Relaxed point defects in STeLa4O4 (P-3m1)

Each is one defect in a periodic cell, named by the atoms that it adds and removes. Nearby atoms may have rearranged, and its site needn't be the most stable one. Unless it was free, the lattice is the bulk crystal's, which may come from another functional.

One O vacancy (La28O27S7Te7, charge +2), relaxed in r2SCAN:
69
Lattice="8.2142 7.1137 0 -2.0535 10.6705 0 0 0 14.5295" pbc="T T T"
La 0 2.372 1.931
La 6.157 5.922 1.937
La 2.058 13.047 1.938
La 6.153 13.048 1.936
La 2.043 5.932 1.959
La 0.007 9.492 1.958
La 4.109 9.475 1.958
O -0.005 4.745 2.543
O 4.095 4.743 2.54
O 6.161 8.296 2.544
O 4.111 11.848 2.539
O 0.003 11.859 2.544
O 6.164 15.425 2.539
O 2.053 8.3 2.565
O 0.001 2.372 4.33
O 2.05 5.933 4.338
O 6.159 5.922 4.319
O 0.002 9.484 4.337
O 4.104 9.483 4.337
O 2.059 13.048 4.32
O 6.153 13.047 4.318
La -0.006 4.743 4.948
La 6.162 8.298 4.949
La 0.002 11.86 4.95
La 4.096 11.862 4.95
La 6.158 15.403 4.949
La 4.115 4.751 4.951
La 2.053 8.302 4.978
Te 2.082 3.578 7.246
Te 6.133 10.688 7.242
Te 6.16 17.747 7.243
Te -0.008 7.104 7.298
Te 4.121 7.119 7.297
Te 2.043 10.685 7.296
Te 4.105 14.23 7.292
La -0.003 2.373 9.33
La 2.059 5.925 9.568
La 6.168 5.931 9.569
La -0.009 9.489 9.565
La 4.111 9.5 9.565
La 6.156 13.038 9.569
La 2.043 13.063 9.573
O 4.088 4.727 10.205
O 2.053 8.302 10.18
O 4.134 11.861 10.201
O 6.147 15.445 10.201
O -0.009 4.558 10.328
O 6.321 8.389 10.326
O -0.16 11.961 10.33
O 6.092 5.922 11.969
O 2.034 5.962 11.964
O 0.035 9.487 11.962
O 4.089 9.457 11.961
O 2.093 12.995 11.971
O 6.186 13.11 11.967
La 4.082 4.704 12.597
La 2.053 8.303 12.578
La 4.156 11.861 12.59
La 6.133 15.461 12.592
La -0.002 4.973 12.664
La 5.963 8.188 12.663
La 0.197 11.745 12.664
S -0.002 0.089 14.416
S 1.978 3.513 14.417
S 6.234 10.63 14.417
S 4.063 7.08 14.527
S -0.012 7.17 14.526
S 2.107 10.655 14.526
S 4.106 14.229 14.513

One O vacancy (La28O27S7Te7, charge +1, atomic moments summing to 0.3 μB), relaxed in r2SCAN:
69
Lattice="8.2142 7.1137 0 -2.0535 10.6705 0 0 0 14.5295" pbc="T T T"
S -0.007 7.143 0.001
S 4.085 7.097 0.001
S 2.079 10.665 0
La 0 2.374 1.931
La 2.047 5.93 1.949
La 6.16 5.928 1.937
La 0.003 9.493 1.948
La 4.111 9.481 1.946
La 2.054 13.047 1.939
La 6.158 13.045 1.938
O -0.004 4.745 2.555
O 4.101 4.744 2.555
O 2.052 8.301 2.564
O 6.161 8.299 2.554
O 0.002 11.86 2.556
O 4.109 11.855 2.554
O 6.162 15.42 2.554
O 0 2.374 4.333
O 2.053 5.931 4.337
O 6.159 5.93 4.328
O -0.001 9.487 4.336
O 4.104 9.488 4.333
O 2.055 13.047 4.33
O 6.157 13.045 4.328
La -0.003 4.744 4.953
La 4.112 4.748 4.956
La 2.051 8.302 4.965
La 6.159 8.305 4.951
La -0.001 11.861 4.954
La 4.102 11.862 4.954
La 6.158 15.41 4.955
Te 2.065 3.565 7.253
Te -0.003 7.111 7.276
Te 4.111 7.118 7.274
Te 2.05 10.675 7.275
Te 6.15 10.681 7.252
Te 4.105 14.229 7.275
Te 6.159 17.771 7.252
La -0.001 2.373 9.437
La 2.051 5.925 9.565
La 6.163 5.931 9.566
La -0.007 9.489 9.564
La 4.113 9.491 9.561
La 2.045 13.047 9.568
La 6.16 13.039 9.567
O 4.093 4.73 10.201
O 2.053 8.303 10.186
O 4.122 11.858 10.197
O 6.152 15.433 10.2
O -0.006 4.653 10.257
O 6.24 8.342 10.253
O -0.079 11.907 10.256
O 2.04 5.95 11.965
O 6.123 5.927 11.967
O 0.021 9.488 11.965
O 4.098 9.47 11.962
O 2.072 13.014 11.968
O 6.175 13.078 11.967
La 4.093 4.723 12.595
La -0.002 4.887 12.628
La 6.035 8.232 12.626
La 2.054 8.304 12.586
La 0.121 11.787 12.628
La 4.131 11.86 12.591
La 6.145 15.439 12.595
S -0.003 0.044 14.476
S 2.018 3.538 14.477
S 6.193 10.653 14.479
S 4.106 14.229 14.52

One S vacancy (La28O28S6Te7, charge +2), loosely relaxed in r2SCAN:
69
Lattice="8.2142 7.1137 0 -2.0535 10.6705 0 0 0 14.5295" pbc="T T T"
S 2.046 3.532 0.002
S -0.019 7.135 0.002
S 4.136 7.12 0.001
La 4.145 9.483 1.93
La 2.039 13.012 1.929
La 6.143 13.073 1.932
La 0.002 2.481 2.027
La 2.056 5.928 1.958
La 6.068 5.872 2.025
La 0.098 9.431 2.026
O 6.25 8.252 2.508
O -0.084 11.804 2.508
O 4.109 11.855 2.543
O 6.16 15.514 2.509
O 4.095 4.725 2.575
O -0.007 4.765 2.574
O 2.079 8.295 2.575
O 0.004 2.418 4.349
O 2.054 5.929 4.348
O 6.119 5.906 4.348
O 0.042 9.459 4.349
O 4.162 9.476 4.312
O 2.016 13.005 4.31
O 6.149 13.096 4.313
La 4.108 11.861 4.948
La 4.081 4.713 5
La -0.011 4.78 4.998
La 2.097 8.294 4.999
La 6.173 8.298 4.967
La -0.006 11.849 4.97
La 6.157 15.426 4.971
Te 2.049 3.571 7.268
Te 0.009 7.107 7.265
Te 4.098 7.112 7.261
Te -2.052 10.666 7.266
Te 2.062 10.676 7.258
Te 6.153 10.678 7.254
Te 4.121 14.224 7.26
La 4.069 9.493 9.525
La 6.176 13.003 9.527
La 2.083 13.073 9.526
La 0.005 2.359 9.555
La 2.054 5.929 9.576
La 6.17 5.936 9.556
La -0.009 9.488 9.558
O 0.017 4.69 10.213
O 4.147 4.781 10.214
O 2.003 8.313 10.214
O 6.121 8.325 10.177
O 0.043 11.88 10.18
O 4.109 11.857 10.178
O 6.16 15.366 10.177
O 0.003 2.273 12.017
O 2.056 5.929 11.981
O 6.25 5.983 12.017
O -0.086 9.535 12.017
O 4.083 9.49 11.951
O 6.171 13.02 11.952
O 2.068 13.062 11.952
La 6.065 8.354 12.5
La 0.095 11.914 12.504
La 6.162 15.305 12.5
La 0.022 4.712 12.595
La 4.125 4.777 12.596
La 2.019 8.3 12.597
La 4.107 11.858 12.567
S 2.029 10.665 14.525
S 6.181 10.65 14.523
S 4.119 14.255 14.524

One S vacancy (La28O28S6Te7, charge +1, atomic moments summing to 0.2 μB), relaxed in r2SCAN:
69
Lattice="8.2142 7.1137 0 -2.0535 10.6705 0 0 0 14.5295" pbc="T T T"
S -0.008 7.125 -0.001
S 4.123 7.116 -0.001
La 2.054 5.928 1.941
La 4.124 9.486 1.93
La 2.048 13.03 1.929
La 6.154 13.055 1.93
La 0.002 2.417 1.974
La 6.123 5.906 1.974
La 0.042 9.462 1.974
O 6.205 8.278 2.535
O -0.039 11.832 2.533
O 6.162 15.463 2.533
O -0.003 4.741 2.562
O 4.113 4.742 2.561
O 2.057 8.304 2.563
O 4.109 11.856 2.553
O 0.003 2.393 4.335
O 2.054 5.928 4.332
O 6.144 5.918 4.335
O 0.021 9.475 4.335
O 4.132 9.477 4.319
O 2.037 13.028 4.319
O 6.155 13.067 4.319
La 4.096 4.733 4.974
La -0.003 4.76 4.974
La 2.071 8.295 4.974
La 6.166 8.299 4.961
La -0.001 11.856 4.961
La 4.107 11.856 4.953
La 6.162 15.418 4.961
Te 0.003 0.002 7.268
Te 2.055 3.558 7.271
Te 0.004 7.116 7.273
Te 4.108 7.113 7.273
Te 2.055 10.672 7.263
Te 6.159 10.669 7.262
Te 4.11 14.227 7.262
La 0.003 2.367 9.564
La 2.055 5.928 9.575
La 6.166 5.931 9.564
La -0.002 9.486 9.564
La 4.092 9.49 9.55
La 6.167 13.026 9.551
La 2.068 13.055 9.551
O 0.007 4.718 10.206
O 4.127 4.759 10.206
O 2.032 8.308 10.206
O 6.144 8.311 10.189
O 0.021 11.868 10.189
O 4.109 11.858 10.191
O 6.161 15.392 10.189
O 0.002 2.323 11.991
O 2.054 5.93 11.973
O 6.203 5.955 11.992
O -0.04 9.508 11.988
O 4.107 9.482 11.961
O 2.051 13.046 11.963
O 6.166 13.045 11.962
La 0.042 11.88 12.55
La 0.009 4.73 12.596
La 4.115 4.758 12.596
La 2.041 8.3 12.595
La 6.122 8.325 12.55
La 4.108 11.858 12.583
La 6.162 15.369 12.551
S 2.049 3.543 14.528
S 2.042 10.671 14.525
S 6.172 10.661 14.524
S 4.115 14.243 14.525

One Te vacancy (La28O28S7Te6, charge +2), loosely relaxed in r2SCAN:
69
Lattice="8.2142 7.1137 0 -2.0535 10.6705 0 0 0 14.5295" pbc="T T T"
S 2.054 3.563 0.001
S 0.008 7.112 0.001
S 4.102 7.111 0
La 0.007 2.369 1.919
La 2.054 5.933 1.943
La 6.159 5.938 1.908
La -0.002 9.485 1.917
La 4.085 9.493 1.911
La 6.167 13.016 1.911
La 2.075 13.058 1.909
O 6.137 8.319 2.536
O 0.03 11.869 2.538
O 6.157 15.384 2.536
O 0.009 4.714 2.575
O 4.133 4.761 2.576
O 2.026 8.311 2.58
O 4.109 11.855 2.57
O 6.219 5.967 4.346
O 4.109 9.481 4.331
O 2.052 13.037 4.33
O 6.166 13.046 4.329
O 0.005 2.306 4.352
O 2.058 5.927 4.351
O -0.059 9.515 4.351
La 6.109 8.332 4.868
La 0.056 11.886 4.87
La 6.157 15.35 4.872
La 0.011 4.727 4.955
La 4.118 4.754 4.956
La 2.041 8.297 4.959
La 4.112 11.858 4.955
Te 2.016 3.479 7.264
Te 4.194 7.108 7.261
Te -0.027 7.187 7.256
Te 6.2 10.594 7.265
Te 1.968 10.675 7.259
Te 4.148 14.297 7.269
La 0.006 2.431 9.65
La 2.055 5.928 9.563
La 6.11 5.892 9.647
La 0.058 9.448 9.65
La 4.13 9.481 9.561
La 2.05 13.028 9.562
La 6.159 13.055 9.563
O 0.002 4.736 10.19
O 4.113 4.744 10.189
O 2.058 8.301 10.191
O 6.226 8.262 10.171
O -0.054 11.815 10.167
O 4.111 11.853 10.159
O 6.163 15.478 10.169
O 2.057 5.927 11.948
O 4.141 9.473 11.94
O 2.032 13.024 11.939
O 6.16 13.068 11.942
O 0.006 2.398 11.983
O 6.138 5.91 11.98
O 0.03 9.467 11.983
La 4.09 4.725 12.611
La 0.001 4.765 12.609
La 2.082 8.29 12.611
La 6.167 8.296 12.604
La 0.006 11.851 12.604
La 4.109 11.857 12.562
La 6.161 15.413 12.602
S -2.048 10.67 14.523
S 2.065 10.675 14.517
S 6.155 10.672 14.516
S 4.114 14.215 14.517

One Te vacancy (La28O28S7Te6, charge +1, atomic moments summing to 0.2 μB), relaxed in r2SCAN:
69
Lattice="8.2142 7.1137 0 -2.0535 10.6705 0 0 0 14.5295" pbc="T T T"
La 0.004 2.372 1.925
La 2.056 5.926 1.939
La 6.161 5.926 1.927
La 0.004 9.482 1.924
La 4.106 9.485 1.924
La 2.062 13.044 1.927
La 6.165 13.036 1.926
O 0.002 4.731 2.571
O 4.119 4.745 2.572
O 2.049 8.304 2.569
O 6.157 8.302 2.556
O 0.01 11.859 2.555
O 4.111 11.855 2.569
O 6.163 15.405 2.554
O 0.003 2.341 4.342
O 2.055 5.928 4.343
O 6.189 5.941 4.345
O -0.021 9.497 4.339
O 4.128 9.476 4.333
O 2.042 13.031 4.338
O 6.161 13.058 4.335
La 6.156 8.304 4.921
La 0.012 11.86 4.921
La 6.164 15.403 4.921
La 0.002 4.741 4.957
La 4.109 4.742 4.957
La 2.059 8.302 4.953
La 4.11 11.855 4.954
Te 2.025 3.509 7.265
Te 4.16 7.091 7.266
Te -0.021 7.16 7.265
Te 6.19 10.623 7.267
Te 2.006 10.69 7.265
Te 4.14 14.273 7.266
La 0.003 2.378 9.598
La 2.055 5.927 9.564
La 6.156 5.923 9.597
La 0.01 9.478 9.596
La 4.109 9.482 9.562
La 2.056 13.042 9.561
La 6.165 13.039 9.563
O 0.005 4.723 10.182
O 4.125 4.753 10.18
O 2.04 8.306 10.182
O 6.187 8.285 10.179
O -0.022 11.84 10.174
O 4.11 11.854 10.173
O 6.164 15.441 10.176
O 2.057 5.927 11.948
O 4.118 9.479 11.946
O 2.046 13.037 11.945
O 6.164 13.05 11.948
O 0.003 2.378 11.964
O 6.157 5.922 11.963
O 0.01 9.48 11.961
La 0.004 4.746 12.592
La 4.106 4.737 12.592
La 2.062 8.297 12.592
La 6.162 8.299 12.594
La 0.004 11.856 12.592
La 4.108 11.857 12.577
La 6.163 15.41 12.593
S 2.058 3.558 14.526
S 0.006 7.111 14.526
S 4.108 7.109 14.526
S -2.051 10.669 14.524
S 2.058 10.672 14.52
S 6.161 10.672 14.52
S 4.109 14.223 14.521

One La vacancy (La27O28S7Te7, charge -3), loosely relaxed in r2SCAN:
69
Lattice="8.2142 7.1137 0 -2.0535 10.6705 0 0 0 14.5295" pbc="T T T"
S 2.078 3.567 0.028
S 0.008 7.089 0.014
S 4.127 7.135 0.015
S 2.025 10.679 0.014
S 6.139 10.686 0.025
S 6.157 17.758 0.027
S 4.106 14.228 0.053
La 0 2.37 1.92
La 2.053 5.922 1.926
La 6.159 5.932 1.942
La -0.008 9.489 1.927
La 4.112 9.489 1.926
La 2.049 13.04 1.944
La 6.165 13.04 1.941
O 2.052 8.301 2.54
O 0.004 4.735 2.56
O 4.1 4.742 2.567
O 6.164 8.306 2.56
O -0.008 11.859 2.562
O 4.111 11.852 2.565
O 6.162 15.418 2.566
O -0.002 2.371 4.306
O 2.049 5.936 4.307
O 6.155 5.927 4.318
O 0.006 9.484 4.307
O 4.099 9.478 4.307
O 2.056 13.04 4.322
O 6.161 13.047 4.317
La 2.05 8.3 4.937
La -0.004 4.731 4.98
La 4.087 4.736 4.976
La 6.17 8.306 4.98
La 4.124 11.847 4.973
La -0.013 11.867 4.982
La 6.159 15.437 4.976
Te 0.001 0.033 7.236
Te 2.03 3.536 7.23
Te 0.007 7.132 7.213
Te 4.096 7.121 7.208
Te 2.047 10.659 7.206
Te 6.176 10.651 7.234
Te 4.099 14.23 7.207
La 2.056 5.924 9.566
La 6.163 5.946 9.559
La -0.008 9.485 9.562
La 4.107 9.491 9.562
La 2.031 13.036 9.558
La 6.176 13.028 9.559
O 4.131 4.751 10.182
O 2.052 8.301 10.18
O 4.087 11.878 10.177
O 6.154 15.389 10.18
O 0.012 5.213 10.282
O 5.745 8.074 10.281
O 0.397 11.613 10.278
O 2.139 5.939 12.003
O 6.22 5.877 12.004
O -0.036 9.407 12.001
O 4.055 9.556 11.999
O 6.084 13.017 12.003
O 2.065 13.119 12.002
O -0.002 2.374 12.161
La 0.004 4.705 12.52
La 6.19 8.324 12.519
La -0.039 11.872 12.517
La 4.138 4.764 12.58
La 2.052 8.301 12.565
La 4.071 11.875 12.578
La 6.162 15.376 12.58

One interstitial O atom (La28O29S7Te7, charge -2), loosely relaxed in r2SCAN:
71
Lattice="8.2142 7.1137 0 -2.0535 10.6705 0 0 0 14.5295" pbc="T T T"
La 2.055 5.928 1.933
La 4.053 9.494 1.916
La 6.181 12.989 1.921
La 2.092 13.084 1.914
La 0.005 2.256 2.016
La 6.26 5.987 2.018
La -0.105 9.542 2.013
O 4.081 4.741 2.525
O 0.015 4.766 2.525
O 2.07 8.276 2.528
O 6.03 8.368 2.479
O 0.129 11.935 2.481
O 4.108 11.856 2.525
O 6.168 15.263 2.481
O -2.05 10.669 3.588
O 2.056 5.929 4.332
O 4.116 9.509 4.317
O 2.071 13.021 4.315
O 6.137 13.035 4.322
O -0.003 2.58 4.37
O 5.981 5.824 4.372
O 0.184 9.387 4.372
La 4.05 4.674 4.943
La -0.025 4.827 4.943
La 6.307 8.227 4.853
La 2.141 8.283 4.945
La -0.135 11.772 4.856
La 4.108 11.858 4.927
La 6.152 15.574 4.852
Te 2.03 3.531 7.267
Te -0.01 7.142 7.261
Te 4.143 7.103 7.257
Te -2.053 10.67 7.323
Te 2.052 10.665 7.255
Te 6.164 10.669 7.253
Te 4.122 14.241 7.262
La 2.058 5.929 9.545
La 4.105 9.482 9.544
La 2.057 13.045 9.545
La 6.169 13.036 9.545
La 0.004 2.372 9.562
La 6.161 5.926 9.562
La 0.005 9.483 9.562
O 0.005 4.743 10.186
O 4.107 4.742 10.186
O 2.056 8.298 10.186
O 6.157 8.304 10.188
O 0.01 11.859 10.19
O 4.11 11.857 10.178
O 6.161 15.405 10.186
O 0 2.372 11.948
O 2.053 5.929 11.942
O 6.16 5.924 11.947
O 0.005 9.486 11.947
O 4.104 9.489 11.943
O 2.059 13.045 11.943
O 6.161 13.037 11.943
La 0 4.742 12.585
La 4.106 4.744 12.586
La 2.056 8.3 12.586
La 6.154 8.301 12.576
La 0.007 11.862 12.58
La 4.107 11.857 12.576
La 6.165 15.407 12.575
S 2.038 3.555 14.488
S 0.005 7.127 14.488
S 4.119 7.101 14.489
S 8.213 7.114 14.481
S 6.17 10.648 14.481
S 2.03 10.674 14.482
S 4.126 14.247 14.481

One interstitial S atom (La28O28S8Te7, charge -2), loosely relaxed in r2SCAN:
71
Lattice="8.2142 7.1137 0 -2.0535 10.6705 0 0 0 14.5295" pbc="T T T"
La 2.055 5.93 1.933
La 4.048 9.508 1.922
La 6.172 12.979 1.924
La 2.106 13.083 1.921
La 0.011 2.361 1.986
La 6.162 5.946 1.986
La -0.017 9.485 1.984
O 4.063 4.743 2.526
O 0.023 4.782 2.526
O 2.076 8.264 2.528
O 5.939 8.411 2.501
O 0.222 11.975 2.507
O 6.172 15.165 2.507
O 4.108 11.858 2.554
S 0.001 0.002 3.48
O 2.053 5.928 4.339
O -0.011 2.638 4.395
O 5.93 5.798 4.399
O 0.233 9.363 4.404
O 4.087 9.528 4.365
O 2.103 13.039 4.367
O 6.136 13.004 4.371
La 6.174 8.311 4.927
La 0.008 11.837 4.929
La 6.148 15.422 4.927
La 4.048 4.696 4.976
La -0.01 4.817 4.978
La 2.124 8.272 4.977
La 4.109 11.857 4.964
Te 2.03 3.542 7.303
Te -0.009 7.139 7.304
Te 4.136 7.108 7.299
Te -2.045 10.669 7.285
Te 2.065 10.672 7.304
Te 6.146 10.674 7.293
Te 4.124 14.225 7.295
La 0.003 2.368 9.571
La 2.056 5.928 9.564
La 6.167 5.925 9.573
La 0.003 9.488 9.572
La 4.112 9.479 9.57
La 2.052 13.044 9.57
La 6.169 13.042 9.57
O 0.002 4.744 10.2
O 4.106 4.741 10.2
O 2.058 8.3 10.197
O 6.163 8.299 10.205
O 0.004 11.858 10.206
O 4.109 11.857 10.193
O 6.164 15.412 10.202
O -0.002 2.372 11.957
O 2.053 5.927 11.951
O 6.161 5.924 11.957
O 0.005 9.487 11.956
O 4.107 9.487 11.956
O 2.057 13.046 11.958
O 6.163 13.039 11.957
La 0 4.742 12.591
La 4.108 4.744 12.593
La 2.056 8.301 12.589
La 6.159 8.295 12.597
La 0 11.861 12.598
La 4.108 11.858 12.581
La 6.167 15.416 12.595
S 0 0.002 14.474
S 2.04 3.562 14.491
S 0.011 7.122 14.487
S 4.107 7.102 14.488
S 2.035 10.675 14.477
S 6.168 10.651 14.48
S 4.125 14.243 14.478

One interstitial Te atom (La28O28S7Te8, charge -2), loosely relaxed in r2SCAN:
71
Lattice="8.2142 7.1137 0 -2.0535 10.6705 0 0 0 14.5295" pbc="T T T"
La 0.001 2.504 1.895
La 2.053 5.94 1.906
La 6.033 5.919 1.917
La 0.088 9.436 1.922
La 4.032 9.527 1.896
La 6.163 12.996 1.896
La 2.128 13.068 1.896
O 4.023 4.733 2.485
O 0.028 4.819 2.469
O 2.099 8.249 2.497
O 5.796 8.352 2.489
O 0.374 11.89 2.511
O 4.117 11.867 2.542
O 6.242 15.102 2.515
Te -0.007 0.036 3.451
O -0.051 2.733 4.335
O 2.052 5.931 4.319
O 5.867 5.763 4.38
O 0.295 9.343 4.415
O 4.057 9.561 4.375
O 6.134 12.98 4.377
O 2.141 13.058 4.378
La 4.034 4.703 4.969
La 0.002 4.826 4.967
La 2.12 8.257 4.975
La 6.052 8.361 4.975
La 0.145 11.853 4.977
La 4.118 11.868 4.959
La 6.151 15.315 4.972
Te 2.029 3.551 7.301
Te 0.012 7.125 7.315
Te 4.114 7.097 7.312
Te 8.212 7.112 7.279
Te 2.086 10.655 7.308
Te 6.159 10.688 7.295
Te 4.104 14.229 7.305
La -0.003 2.358 9.553
La 2.053 5.923 9.555
La 6.177 5.924 9.556
La -0.004 9.494 9.554
La 4.117 9.48 9.563
La 2.05 13.044 9.559
La 6.164 13.045 9.561
O -0.003 4.745 10.176
O 4.108 4.74 10.179
O 2.061 8.299 10.176
O 6.163 8.293 10.189
O 0.001 11.859 10.189
O 4.107 11.859 10.181
O 6.166 15.413 10.191
O -0.005 2.377 11.934
O 2.053 5.918 11.928
O 6.159 5.919 11.936
O 0.006 9.49 11.932
O 4.114 9.489 11.936
O 2.056 13.048 11.939
O 6.165 13.037 11.942
La -0.001 4.744 12.556
La 4.109 4.741 12.561
La 2.057 8.303 12.554
La 6.167 8.286 12.579
La -0.011 11.856 12.578
La 4.106 11.859 12.556
La 6.171 15.428 12.582
S -0.003 0.011 14.434
S 0.021 7.115 14.44
S 4.083 7.101 14.44
S 2.049 10.675 14.42
S 4.128 14.244 14.444
S 2.043 3.562 14.473
S 6.163 10.65 14.457

One interstitial Te atom (La28O28S7Te8, charge -1, atomic moments summing to 0.8 μB), loosely relaxed in r2SCAN:
71
Lattice="8.2142 7.1137 0 -2.0535 10.6705 0 0 0 14.5295" pbc="T T T"
La -0.018 2.524 1.787
La 2.044 5.937 1.901
La 5.993 5.952 1.915
La 0.147 9.484 1.905
La 4.037 9.54 1.902
La 2.148 13.076 1.898
La 6.166 13.085 1.923
O 4.017 4.74 2.5
O -0.008 4.791 2.474
O 2.099 8.245 2.505
O 5.763 8.304 2.507
O 0.431 11.835 2.527
O 4.167 11.9 2.55
O 6.185 15.283 2.603
Te 0.005 0.075 3.467
O -0.068 2.55 4.219
O 2.005 5.888 4.313
O 5.857 5.819 4.401
O 0.303 9.387 4.411
O 4.029 9.559 4.374
O 6.178 13.019 4.373
O 2.176 13.059 4.379
La -0.006 4.736 4.936
La 4.031 4.699 4.976
La 2.099 8.229 4.977
La 5.968 8.304 4.997
La 0.233 11.799 4.995
La 4.143 11.866 4.967
La 6.149 15.325 5.049
Te 2.03 3.522 7.268
Te 0.017 7.087 7.28
Te 4.084 7.062 7.322
Te 2.112 10.636 7.306
Te -2.045 10.674 7.28
Te 6.164 10.676 7.271
Te 4.098 14.22 7.29
La 0 9.481 9.548
La -0.002 2.357 9.559
La 2.052 5.913 9.561
La 6.177 5.923 9.557
La 4.118 9.474 9.566
La 2.051 13.036 9.56
La 6.161 13.039 9.556
O -0.007 4.742 10.17
O 4.106 4.736 10.176
O 2.059 8.29 10.174
O 6.166 8.292 10.186
O 0 11.851 10.181
O 4.112 11.859 10.176
O 6.169 15.408 10.178
O -0.005 2.385 11.941
O 2.047 5.919 11.936
O 6.161 5.928 11.937
O 0.003 9.49 11.929
O 4.117 9.494 11.939
O 6.168 13.043 11.939
O 2.056 13.052 11.941
La -0.002 4.754 12.548
La 4.107 11.87 12.55
La 4.112 4.748 12.555
La 2.056 8.309 12.551
La 6.164 8.293 12.574
La -0.007 11.855 12.567
La 6.169 15.434 12.571
S -0.001 0.026 14.446
S 4.069 7.113 14.44
S 2.068 10.688 14.421
S 2.051 3.565 14.481
S 0.008 7.131 14.47
S 6.15 10.691 14.48
S 4.138 14.259 14.463

One interstitial La atom (La29O28S7Te7, charge +3), loosely relaxed in r2SCAN:
71
Lattice="8.2142 7.1137 0 -2.0535 10.6705 0 0 0 14.5295" pbc="T T T"
S 2.077 3.563 0.008
S -0.007 7.09 0.009
S 4.094 7.131 0.009
S 2.089 10.673 0.016
S 6.144 10.701 0.014
S 4.095 14.197 0.015
S -2.052 10.669 0.085
La 0.005 2.54 1.791
La 6.014 5.844 1.791
La 0.146 9.4 1.795
La 2.054 5.927 1.925
La 4.143 9.488 1.928
La 2.039 13.009 1.927
La 6.142 13.071 1.931
O 4.102 4.73 2.546
O -0.004 4.754 2.548
O 2.068 8.3 2.549
O 4.108 11.857 2.576
O 6.232 8.286 2.656
O -0.044 11.799 2.655
O 6.142 15.479 2.658
La 8.207 7.114 3.813
O 0.038 2.321 4.323
O 2.055 5.929 4.328
O 6.181 5.989 4.324
O -0.062 9.481 4.337
O 4.001 9.517 4.357
O 6.19 12.936 4.363
O 2.132 13.114 4.358
La 0.065 4.655 4.958
La 4.149 4.833 4.956
La 1.953 8.286 4.957
La 4.108 11.859 4.972
La 5.835 8.481 5.179
La 0.316 12.039 5.177
La 6.174 15.049 5.179
Te 0 0.002 7.142
Te 2.075 3.621 7.301
Te 0.038 7.052 7.292
Te 4.038 7.102 7.291
Te 2.11 10.625 7.287
Te 6.175 10.749 7.294
Te 4.062 14.208 7.288
La 0.006 2.369 9.591
La 2.054 5.93 9.624
La 6.16 5.931 9.591
La -0.001 9.481 9.591
La 4.122 9.483 9.609
La 2.049 13.032 9.607
La 6.156 13.057 9.61
O -0.004 4.731 10.2
O 4.119 4.743 10.204
O 2.05 8.31 10.206
O 6.183 8.29 10.191
O -0.014 11.842 10.189
O 4.11 11.856 10.201
O 6.158 15.437 10.19
O 0.004 2.364 11.983
O 2.053 5.929 11.992
O 6.167 5.933 11.982
O -0.004 9.488 11.983
O 4.122 9.481 11.983
O 2.041 13.036 11.981
O 6.16 13.057 11.982
La -0.004 4.743 12.578
La 4.109 4.739 12.581
La 2.059 8.304 12.583
La 6.169 8.297 12.591
La -0.004 11.852 12.591
La 4.105 11.858 12.582
La 6.161 15.421 12.59

One interstitial La atom (La29O28S7Te7, charge +2, atomic moments summing to 0.7 μB), loosely relaxed in r2SCAN:
71
Lattice="8.2142 7.1137 0 -2.0535 10.6705 0 0 0 14.5295" pbc="T T T"
S 2.086 3.57 0
S 0.005 7.082 -0.001
S 4.083 7.121 0.003
S 2.1 10.666 0.006
S 6.135 10.715 0.001
S 4.074 14.187 0.001
S 6.158 17.774 0.14
La -0.003 2.601 1.8
La 5.937 5.79 1.795
La 0.212 9.363 1.802
La 2.052 5.926 1.951
La 4.171 9.486 1.963
La 2.024 12.977 1.962
La 6.123 13.093 1.965
O 4.069 4.696 2.552
O -0.011 4.808 2.556
O 2.111 8.27 2.557
O 6.177 8.308 2.619
O 0.012 11.817 2.643
O 4.103 11.854 2.59
O 6.121 15.424 2.603
La 0.007 0.011 3.455
O 0.04 2.361 4.33
O 2.063 5.927 4.349
O 6.154 5.969 4.298
O -0.018 9.472 4.317
O 4.042 9.514 4.383
O 6.18 12.974 4.376
O 2.103 13.091 4.394
La 0.038 4.695 4.97
La 4.14 4.805 4.984
La 1.987 8.29 4.981
La 4.121 11.86 4.986
La 5.951 8.42 5.141
La 6.166 15.194 5.127
La 0.232 11.994 5.162
Te 0.008 0.01 7.194
Te 2.081 3.598 7.31
Te 0.034 7.074 7.309
Te 4.06 7.109 7.303
Te 2.095 10.641 7.313
Te 6.165 10.725 7.309
Te 4.063 14.215 7.313
La 0.004 2.364 9.594
La 2.052 5.931 9.615
La 6.164 5.934 9.591
La -0.006 9.481 9.59
La 4.124 9.482 9.606
La 2.046 13.035 9.605
La 6.16 13.054 9.603
O -0.004 4.728 10.211
O 4.12 4.745 10.206
O 2.049 8.312 10.211
O 6.179 8.292 10.208
O -0.012 11.842 10.202
O 4.107 11.855 10.202
O 6.156 15.432 10.204
O 0.004 2.354 11.998
O 2.053 5.932 11.986
O 6.171 5.937 11.994
O -0.013 9.49 11.994
O 4.126 9.474 11.986
O 2.036 13.034 11.982
O 6.163 13.063 11.984
La 0 4.744 12.58
La 4.103 4.739 12.574
La 2.056 8.302 12.582
La 6.168 8.297 12.603
La -0.001 11.851 12.597
La 4.108 11.857 12.576
La 6.158 15.42 12.599
